Relaxed crystal structures

MnZn2P2 (P-3m1), relaxed in r2SCAN+rVV10:
{"group": "P-3m1", "cell": {"a": 3.888, "c": 6.355}, "sites": [["Mn", "1a", 0, 0, 0], ["Zn", "2d", "1/3", "2/3", 0.3675], ["P", "2d", "1/3", "2/3", 0.7637]]}
